Relaxed structures from a DFT study of interstitial Zn at the Frank partial of interstitial type in Si (Fd-3m)

They can include metastable forms and reference structures, such as a clean host or a free molecule. Learned potentials proposed many of the starting structures, and made any amorphous part.

The defect in the dipole's cell (Si624Zn, charge +1, net moment 1 μB), relaxed in r2SCAN:
625
Lattice="20.0514 -20.3168 -0.0005 20.2121 20.3168 -0.0013 0 0 15.3992" pbc="T T T"
Si 25.355 -12.422 0.008
Si 25.369 -10.084 0.038
Si 18.655 -9.757 0.014
Si 14.13 -9.141 0.007
Si 20.902 -9.021 0.028
Si 14.145 -6.752 0.041
Si 29.949 -4.314 0.039
Si 25.575 6.832 0.033
Si 18.808 9.02 0.031
Si 25.586 9.221 -0.003
Si 21.053 9.776 0.013
Si 14.332 10.037 0.041
Si 14.341 12.381 0.004
Si 27.656 -9.572 0.075
Si 27.65 -7.199 0.076
Si 20.923 -6.672 0.06
Si 29.93 -6.677 0.051
Si 23.2 -6.001 0.071
Si 16.382 -5.89 0.059
Si 23.236 -3.626 0.099
Si 16.397 -3.512 0.105
Si 25.518 -2.943 0.112
Si 11.81 -2.799 0.116
Si 18.676 -2.738 0.105
Si 21.072 2.751 0.113
Si 27.927 2.816 0.111
Si 23.357 3.536 0.109
Si 16.477 3.597 0.123
Si 23.353 5.922 0.058
Si 16.515 5.973 0.085
Si 9.786 6.536 0.116
Si 18.793 6.667 0.066
Si 12.055 7.107 0.097
Si 12.054 9.482 0.069
Si 25.473 -0.515 0.195
Si 18.724 -0.365 0.165
Si 20.995 0.377 0.15
Si 14.188 2.885 0.153
Si 9.763 4.144 0.166
Si 27.702 0.232 0.33
Si 14.198 0.469 0.264
Si 11.928 -0.293 0.419
Si 31.336 1.405 1.419
Si 8.276 -1.326 1.467
Si 5.987 -1.127 1.597
Si 33.615 1.16 1.628
Si 33.635 -1.102 1.74
Si 5.934 1.132 1.655
Si 3.82 1.952 1.746
Si 19.679 -19.144 1.783
Si 6.377 -4.74 1.845
Si 8.5 -3.615 1.842
Si 35.756 -1.937 1.774
Si 37.735 1.98 1.784
Si 22.109 16.019 1.841
Si 22.032 18.359 1.753
Si 19.875 19.162 1.787
Si 24.112 -16.069 1.872
Si 17.545 -15.994 1.858
Si 19.743 -15.212 1.866
Si 26.442 -13.271 1.934
Si 13.102 -13.162 1.875
Si 19.745 -12.883 1.902
Si 15.284 -12.206 1.893
Si 21.979 -12.17 1.916
Si 15.287 -9.85 1.928
Si 10.822 -9.527 1.896
Si 17.515 -9.009 1.943
Si 10.862 -7.155 1.888
Si 33.326 -4.752 1.87
Si 35.611 -4.248 1.861
Si 31.219 3.711 1.871
Si 6.36 4.724 1.895
Si 33.331 4.827 1.851
Si 28.864 7.278 1.897
Si 22.206 9.04 1.941
Si 28.894 9.651 1.892
Si 24.429 9.912 1.924
Si 17.701 12.156 1.917
Si 24.43 12.269 1.888
Si 19.933 12.889 1.897
Si 13.251 13.235 1.924
Si 26.61 13.254 1.87
Si 19.918 15.222 1.859
Si 28.746 -10.48 2.005
Si 21.996 -9.84 1.95
Si 24.27 -9.238 1.966
Si 31.014 -7.573 1.98
Si 24.278 -6.887 1.99
Si 17.53 -6.649 1.98
Si 26.552 -6.31 2.005
Si 12.991 -6.007 1.97
Si 19.791 -5.886 1.99
Si 26.57 -3.93 2.012
Si 12.98 -3.577 2.031
Si 19.825 -3.522 2.026
Si 28.867 -3.456 1.958
Si 22.112 -2.804 2.033
Si 15.246 -2.729 2.04
Si 24.527 2.748 2.043
Si 19.915 3.53 2.033
Si 26.784 3.676 1.994
Si 19.939 5.894 1.995
Si 26.742 6.106 1.953
Si 13.124 6.186 2.029
Si 22.199 6.676 1.979
Si 15.403 6.816 2.007
Si 8.699 7.463 2.025
Si 15.419 9.18 1.972
Si 17.691 9.818 1.953
Si 10.968 10.38 1.995
Si 28.703 -1.116 2.085
Si 22.125 -0.421 2.079
Si 24.381 0.338 2.095
Si 17.599 0.423 2.107
Si 17.624 2.797 2.052
Si 10.803 3.144 2.126
Si 13.086 3.783 2.068
Si 15.327 -0.337 2.166
Si 10.881 0.711 2.422
Si 30.59 -0.132 2.948
Si 8.817 -0.063 3.329
Si 5.006 -1.912 3.545
Si 32.362 -1.583 3.634
Si 7.14 1.596 3.572
Si 34.507 1.956 3.613
Si 20.724 -18.344 3.694
Si 2.847 -1.153 3.656
Si 36.729 -1.135 3.713
Si 2.813 1.157 3.67
Si 36.683 1.18 3.695
Si 18.835 18.365 3.714
Si 20.821 -16.005 3.784
Si 23.041 -15.275 3.8
Si 16.456 -15.22 3.786
Si 23.073 -12.965 3.838
Si 16.428 -12.896 3.821
Si 18.642 -12.103 3.831
Si 11.991 -10.138 3.825
Si 7.575 -7.663 3.8
Si 9.714 -6.509 3.805
Si 5.169 -4.198 3.76
Si 9.729 -4.123 3.789
Si 32.226 -3.904 3.778
Si 7.447 3.875 3.817
Si 34.491 4.256 3.787
Si 30.14 4.445 3.841
Si 30.077 6.768 3.823
Si 32.2 7.841 3.809
Si 27.748 10.293 3.823
Si 21.049 12.119 3.824
Si 23.259 12.936 3.808
Si 16.604 12.964 3.838
Si 16.618 15.283 3.8
Si 23.213 15.257 3.768
Si 18.832 16.019 3.778
Si 25.355 -12.423 3.861
Si 25.367 -10.086 3.891
Si 18.648 -9.763 3.867
Si 27.655 -9.578 3.929
Si 14.151 -9.112 3.858
Si 20.895 -9.032 3.88
Si 27.649 -7.207 3.929
Si 14.156 -6.732 3.893
Si 20.914 -6.685 3.913
Si 29.927 -6.686 3.915
Si 23.19 -6.029 3.923
Si 16.393 -5.878 3.911
Si 29.941 -4.327 3.902
Si 28.103 3.267 3.928
Si 23.361 3.536 3.95
Si 23.36 5.921 3.906
Si 16.513 5.974 3.935
Si 18.792 6.669 3.916
Si 25.587 6.817 3.888
Si 18.808 9.021 3.879
Si 25.594 9.211 3.851
Si 12.05 9.488 3.928
Si 21.054 9.777 3.862
Si 14.328 10.044 3.894
Si 14.331 12.39 3.859
Si 23.226 -3.663 3.951
Si 16.406 -3.503 3.958
Si 25.508 -3.008 3.96
Si 11.809 -2.799 3.967
Si 18.688 -2.732 3.96
Si 25.419 -0.589 4.031
Si 18.749 -0.362 4.026
Si 21.034 0.379 4.019
Si 21.078 2.752 3.96
Si 14.185 2.887 4.003
Si 16.474 3.599 3.974
Si 9.764 4.146 4.016
Si 9.786 6.538 3.967
Si 12.054 7.112 3.951
Si 27.719 -0.495 4.107
Si 14.191 0.471 4.118
Si 11.924 -0.292 4.272
Si 29.282 1.25 4.312
Si 8.28 -1.327 5.318
Si 5.99 -1.128 5.446
Si 5.935 1.131 5.503
Si 33.405 1.185 5.481
Si 19.698 -19.145 5.609
Si 35.654 -1.902 5.627
Si 33.494 -1.072 5.598
Si 3.821 1.953 5.592
Si 37.76 1.984 5.596
Si 22.044 18.356 5.587
Si 19.892 19.163 5.611
Si 24.114 -16.068 5.721
Si 17.551 -15.99 5.702
Si 19.748 -15.205 5.713
Si 13.113 -13.113 5.748
Si 10.864 -7.152 5.744
Si 6.378 -4.742 5.693
Si 33.3 -4.735 5.729
Si 35.582 -4.222 5.713
Si 8.501 -3.616 5.692
Si 6.361 4.725 5.745
Si 33.37 4.891 5.743
Si 24.431 12.269 5.736
Si 19.933 12.89 5.743
Si 26.612 13.253 5.719
Si 19.918 15.222 5.703
Si 22.111 16.016 5.686
Si 26.444 -13.27 5.786
Si 19.752 -12.875 5.751
Si 15.296 -12.182 5.756
Si 21.988 -12.158 5.767
Si 15.295 -9.831 5.785
Si 22.01 -9.825 5.802
Si 10.825 -9.523 5.753
Si 24.287 -9.217 5.82
Si 17.523 -8.997 5.798
Si 24.31 -6.858 5.845
Si 17.539 -6.638 5.833
Si 12.993 -6.005 5.822
Si 19.803 -5.876 5.844
Si 31.111 1.597 5.756
Si 31.223 3.903 5.845
Si 19.94 5.895 5.842
Si 26.749 6.112 5.828
Si 22.202 6.676 5.825
Si 28.865 7.294 5.763
Si 22.208 9.04 5.789
Si 15.418 9.181 5.821
Si 28.894 9.662 5.756
Si 17.691 9.817 5.8
Si 24.431 9.912 5.772
Si 17.701 12.155 5.761
Si 13.24 13.248 5.781
Si 28.746 -10.478 5.861
Si 31.004 -7.556 5.856
Si 26.594 -6.271 5.859
Si 26.663 -3.877 5.869
Si 12.98 -3.575 5.883
Si 19.843 -3.512 5.879
Si 28.984 -3.395 5.875
Si 22.138 -2.795 5.884
Si 15.247 -2.727 5.89
Si 22.203 -0.413 5.947
Si 17.626 2.798 5.9
Si 24.557 2.754 5.859
Si 19.919 3.53 5.879
Si 26.808 3.679 5.882
Si 13.085 3.785 5.919
Si 13.123 6.187 5.881
Si 15.402 6.817 5.856
Si 8.7 7.465 5.878
Si 10.965 10.392 5.857
Si 15.328 -0.336 6.015
Si 24.502 0.345 5.982
Si 17.601 0.424 5.955
Si 10.802 3.145 5.976
Zn 28.875 -1.026 6.159
Si 10.877 0.713 6.274
Si 8.815 -0.062 7.181
Si 5.004 -1.913 7.393
Si 7.137 1.596 7.422
Si 34.553 1.965 7.377
Si 20.724 -18.343 7.534
Si 2.844 -1.153 7.499
Si 36.758 -1.131 7.515
Si 2.812 1.157 7.514
Si 36.72 1.185 7.495
Si 18.856 18.363 7.529
Si 20.824 -16.003 7.631
Si 23.043 -15.272 7.648
Si 16.484 -15.212 7.641
Si 5.169 -4.199 7.608
Si 9.727 -4.121 7.641
Si 32.342 -1.565 7.56
Si 30.655 0.19 7.55
Si 34.529 4.258 7.647
Si 16.618 15.28 7.633
Si 23.214 15.256 7.616
Si 18.833 16.018 7.62
Si 23.078 -12.961 7.688
Si 16.445 -12.887 7.674
Si 25.359 -12.415 7.711
Si 18.657 -12.088 7.683
Si 11.97 -10.168 7.686
Si 25.376 -10.076 7.743
Si 18.665 -9.746 7.718
Si 14.136 -9.127 7.713
Si 20.916 -9.006 7.731
Si 7.572 -7.656 7.654
Si 14.15 -6.741 7.745
Si 9.713 -6.505 7.659
Si 32.23 -3.89 7.67
Si 7.447 3.875 7.667
Si 29.98 4.359 7.748
Si 29.989 6.711 7.718
Si 25.581 6.834 7.745
Si 32.148 7.796 7.678
Si 18.809 9.021 7.726
Si 25.59 9.223 7.706
Si 21.055 9.776 7.709
Si 14.328 10.044 7.742
Si 27.745 10.303 7.682
Si 21.05 12.119 7.67
Si 14.333 12.39 7.705
Si 23.259 12.935 7.657
Si 16.606 12.962 7.678
Si 27.662 -9.563 7.783
Si 27.659 -7.187 7.79
Si 20.948 -6.652 7.763
Si 29.931 -6.653 7.811
Si 23.233 -5.975 7.772
Si 16.389 -5.882 7.762
Si 29.943 -4.279 7.837
Si 23.299 -3.591 7.797
Si 16.405 -3.505 7.807
Si 25.616 -2.922 7.8
Si 11.808 -2.798 7.817
Si 18.689 -2.732 7.807
Si 21.09 2.752 7.799
Si 27.983 2.958 7.842
Si 23.378 3.534 7.782
Si 16.475 3.599 7.821
Si 23.361 5.921 7.75
Si 16.514 5.974 7.783
Si 9.787 6.538 7.818
Si 18.793 6.668 7.763
Si 12.054 7.114 7.802
Si 12.05 9.49 7.782
Si 25.782 -0.497 7.853
Si 18.754 -0.362 7.867
Si 21.044 0.378 7.853
Si 14.186 2.885 7.852
Si 9.764 4.147 7.867
Si 14.19 0.47 7.966
Si 11.922 -0.292 8.122
Si 28.163 0.455 8.159
Si 8.274 -1.325 9.169
Si 5.984 -1.128 9.296
Si 33.702 1.169 9.343
Si 19.696 -19.143 9.448
Si 35.784 -1.945 9.449
Si 33.673 -1.096 9.412
Si 5.929 1.131 9.351
Si 31.435 1.458 9.379
Si 3.816 1.953 9.44
Si 37.758 1.988 9.431
Si 22.039 18.358 9.43
Si 19.884 19.162 9.449
Si 6.375 -4.738 9.545
Si 8.498 -3.614 9.543
Si 19.919 15.221 9.548
Si 22.111 16.019 9.532
Si 24.114 -16.068 9.57
Si 17.567 -15.987 9.556
Si 19.761 -15.201 9.564
Si 26.445 -13.269 9.635
Si 13.103 -13.153 9.593
Si 19.762 -12.869 9.602
Si 15.287 -12.198 9.603
Si 21.997 -12.148 9.616
Si 15.292 -9.844 9.633
Si 10.818 -9.523 9.609
Si 17.522 -9 9.646
Si 10.862 -7.152 9.596
Si 33.325 -4.744 9.591
Si 35.614 -4.25 9.566
Si 31.212 3.76 9.615
Si 6.361 4.726 9.595
Si 33.339 4.842 9.577
Si 28.831 7.313 9.641
Si 22.207 9.039 9.637
Si 28.884 9.676 9.62
Si 17.692 9.818 9.647
Si 24.427 9.915 9.627
Si 17.703 12.156 9.606
Si 24.429 12.271 9.589
Si 19.934 12.889 9.59
Si 13.252 13.243 9.632
Si 26.608 13.257 9.573
Si 28.75 -10.473 9.711
Si 22.022 -9.813 9.652
Si 24.298 -9.195 9.668
Si 31.014 -7.555 9.719
Si 24.325 -6.831 9.697
Si 17.541 -6.64 9.68
Si 26.608 -6.228 9.715
Si 12.99 -6.006 9.673
Si 19.807 -5.873 9.69
Si 26.654 -3.817 9.744
Si 12.979 -3.576 9.732
Si 19.85 -3.509 9.722
Si 22.15 -2.786 9.723
Si 15.245 -2.728 9.738
Si 22.239 -0.41 9.749
Si 17.629 2.798 9.745
Si 24.529 2.758 9.718
Si 19.922 3.529 9.721
Si 26.761 3.669 9.745
Si 19.94 5.894 9.689
Si 26.735 6.107 9.68
Si 13.125 6.182 9.728
Si 22.201 6.673 9.672
Si 15.403 6.816 9.705
Si 8.701 7.468 9.728
Si 15.42 9.18 9.668
Si 10.969 10.393 9.714
Si 28.926 -3.174 9.773
Si 17.601 0.423 9.795
Si 24.559 0.351 9.768
Si 10.801 3.143 9.826
Si 13.086 3.781 9.767
Si 15.328 -0.337 9.86
Si 10.873 0.712 10.124
Si 28.87 -0.712 10.177
Si 8.809 -0.06 11.032
Si 30.873 0.091 11.144
Si 4.995 -1.909 11.243
Si 2.833 -1.153 11.35
Si 7.127 1.595 11.274
Si 34.66 1.965 11.293
Si 20.717 -18.343 11.382
Si 32.535 -1.578 11.363
Si 36.793 -1.139 11.376
Si 2.805 1.157 11.363
Si 36.801 1.176 11.371
Si 18.883 18.357 11.386
Si 20.83 -16.003 11.483
Si 23.048 -15.271 11.498
Si 16.48 -15.21 11.485
Si 23.082 -12.958 11.537
Si 16.445 -12.888 11.521
Si 18.657 -12.09 11.53
Si 11.967 -10.191 11.53
Si 7.567 -7.651 11.51
Si 9.71 -6.504 11.51
Si 5.166 -4.194 11.459
Si 9.725 -4.12 11.492
Si 32.253 -3.876 11.511
Si 7.445 3.873 11.516
Si 29.97 4.237 11.542
Si 34.526 4.257 11.487
Si 29.994 6.624 11.533
Si 32.136 7.764 11.517
Si 27.734 10.309 11.541
Si 21.048 12.118 11.52
Si 23.255 12.941 11.506
Si 16.616 12.953 11.532
Si 16.637 15.268 11.492
Si 23.211 15.26 11.465
Si 18.848 16.013 11.473
Si 25.363 -12.409 11.559
Si 25.381 -10.067 11.59
Si 18.662 -9.75 11.566
Si 27.668 -9.55 11.629
Si 14.131 -9.139 11.559
Si 20.911 -9.01 11.579
Si 27.666 -7.169 11.636
Si 14.148 -6.749 11.592
Si 20.938 -6.659 11.612
Si 29.929 -6.593 11.637
Si 23.218 -5.98 11.623
Si 16.386 -5.887 11.608
Si 18.687 -2.734 11.649
Si 23.352 3.53 11.641
Si 23.351 5.918 11.603
Si 16.515 5.973 11.632
Si 18.793 6.667 11.612
Si 25.573 6.821 11.6
Si 12.056 7.102 11.65
Si 18.809 9.02 11.575
Si 25.585 9.215 11.559
Si 12.057 9.474 11.625
Si 21.054 9.775 11.559
Si 14.332 10.039 11.592
Si 14.342 12.384 11.556
Si 29.946 -4.189 11.667
Si 23.266 -3.603 11.654
Si 16.404 -3.509 11.652
Si 25.552 -2.9 11.67
Si 11.807 -2.799 11.667
Si 18.759 -0.364 11.698
Si 21.051 0.377 11.674
Si 21.074 2.751 11.65
Si 14.188 2.884 11.7
Si 27.922 2.859 11.674
Si 16.479 3.598 11.669
Si 9.762 4.144 11.716
Si 9.787 6.535 11.666
Si 25.554 -0.472 11.782
Si 14.19 0.469 11.813
Si 11.922 -0.293 11.97
Si 27.793 0.319 11.974
Si 8.267 -1.324 13.019
Si 5.976 -1.127 13.149
Si 31.39 1.4 13.057
Si 5.92 1.132 13.205
Si 33.671 1.165 13.189
Si 19.721 -19.146 13.316
Si 35.822 -1.946 13.317
Si 33.722 -1.099 13.29
Si 3.802 1.951 13.295
Si 37.792 1.986 13.311
Si 22.042 18.357 13.29
Si 19.888 19.16 13.317
Si 24.111 -16.071 13.421
Si 17.566 -15.988 13.401
Si 19.759 -15.203 13.412
Si 13.096 -13.173 13.433
Si 19.761 -12.872 13.449
Si 15.279 -12.209 13.447
Si 10.862 -7.161 13.441
Si 6.371 -4.732 13.396
Si 33.331 -4.747 13.434
Si 35.62 -4.251 13.414
Si 8.496 -3.611 13.393
Si 31.205 3.698 13.425
Si 6.359 4.724 13.444
Si 33.323 4.819 13.415
Si 24.424 12.276 13.437
Si 19.937 12.887 13.443
Si 26.603 13.264 13.424
Si 19.925 15.219 13.404
Si 22.115 16.018 13.387
Si 26.443 -13.271 13.482
Si 21.995 -12.152 13.464
Si 15.285 -9.854 13.479
Si 22.016 -9.818 13.499
Si 10.817 -9.536 13.451
Si 24.292 -9.202 13.516
Si 17.514 -9.009 13.493
Si 31.017 -7.564 13.527
Si 24.314 -6.84 13.543
Si 17.53 -6.649 13.528
Si 12.99 -6.011 13.52
Si 19.792 -5.884 13.538
Si 19.937 5.894 13.541
Si 26.736 6.073 13.524
Si 22.198 6.673 13.526
Si 28.844 7.263 13.462
Si 22.203 9.039 13.489
Si 15.423 9.176 13.519
Si 28.891 9.64 13.453
Si 17.694 9.814 13.499
Si 24.421 9.921 13.474
Si 10.97 10.386 13.541
Si 17.706 12.151 13.461
Si 13.257 13.24 13.478
Si 28.748 -10.478 13.555
Si 26.595 -6.236 13.56
Si 26.63 -3.828 13.581
Si 12.98 -3.579 13.579
Si 19.825 -3.521 13.573
Si 28.907 -3.191 13.616
Si 22.111 -2.798 13.578
Si 15.246 -2.73 13.585
Si 22.13 -0.419 13.627
Si 17.605 0.421 13.637
Si 24.494 2.747 13.581
Si 17.627 2.797 13.598
Si 19.919 3.528 13.578
Si 26.748 3.623 13.587
Si 13.088 3.779 13.617
Si 13.127 6.179 13.578
Si 15.405 6.813 13.555
Si 8.699 7.465 13.574
Si 15.331 -0.338 13.704
Si 24.382 0.345 13.658
Si 10.802 3.142 13.675
Si 28.816 -0.735 13.925
Si 10.877 0.711 13.972
Si 8.813 -0.06 14.879
Si 30.83 0.107 14.866
Si 4.992 -1.908 15.1
Si 7.132 1.597 15.12
Si 34.627 1.96 15.141
Si 32.477 -1.58 15.182
Si 2.829 -1.153 15.212
Si 2.802 1.158 15.229
Si 36.775 1.175 15.224
Si 20.711 -18.346 15.258
Si 20.819 -16.006 15.336
Si 23.04 -15.277 15.349
Si 16.478 -15.214 15.33
Si 7.572 -7.657 15.349
Si 5.165 -4.193 15.313
Si 9.727 -4.12 15.338
Si 32.24 -3.889 15.346
Si 36.791 -1.139 15.254
Si 34.525 4.255 15.325
Si 16.636 15.269 15.343
Si 23.211 15.259 15.321
Si 18.847 16.014 15.325
Si 18.881 18.358 15.257
Si 23.073 -12.966 15.387
Si 16.442 -12.893 15.365
Si 18.653 -12.096 15.377
Si 11.966 -10.195 15.374
Si 9.712 -6.505 15.353
Si 7.446 3.874 15.365
Si 29.982 4.207 15.368
Si 30.004 6.604 15.367
Si 32.138 7.76 15.356
Si 27.742 10.3 15.371
Si 21.048 12.119 15.375
Si 23.256 12.938 15.361
Si 16.614 12.953 15.383
